Relaxed crystal structures

Ho4Rh7Ge6 (Im-3m), relaxed in r2SCAN:
{"group": "Im-3m", "cell": {"a": 8.317}, "sites": [["Ho", "8c", 0.25, 0.25, 0.25], ["Rh", "2a", 0, 0, 0], ["Rh", "12d", 0.25, 0, 0.5], ["Ge", "12e", 0.3216, 0, 0]]}

HoCuGe (P63mc), relaxed in r2SCAN:
{"group": "P6_3mc", "cell": {"a": 4.213, "c": 7.186}, "sites": [["Ho", "2a", 0, 0, 0], ["Cu", "2b", "1/3", "2/3", 0.216], ["Ge", "2b", "1/3", "2/3", 0.7744]]}

HoCoGe (Pnma), relaxed in r2SCAN:
{"group": "Pnma", "cell": {"a": 6.916, "b": 4.256, "c": 7.061}, "sites": [["Ho", "4c", 0.0179, 0.25, 0.2015], ["Co", "4c", 0.3416, 0.25, 0.9314], ["Ge", "4c", 0.2028, 0.25, 0.602]]}

HoCo2Ge2 (I4/mmm), relaxed in PBEsol:
{"group": "I4/mmm", "cell": {"a": 3.888, "c": 9.984}, "sites": [["Ho", "2a", 0, 0, 0], ["Co", "4d", 0, 0.5, 0.25], ["Ge", "4e", 0, 0, 0.3731]]}
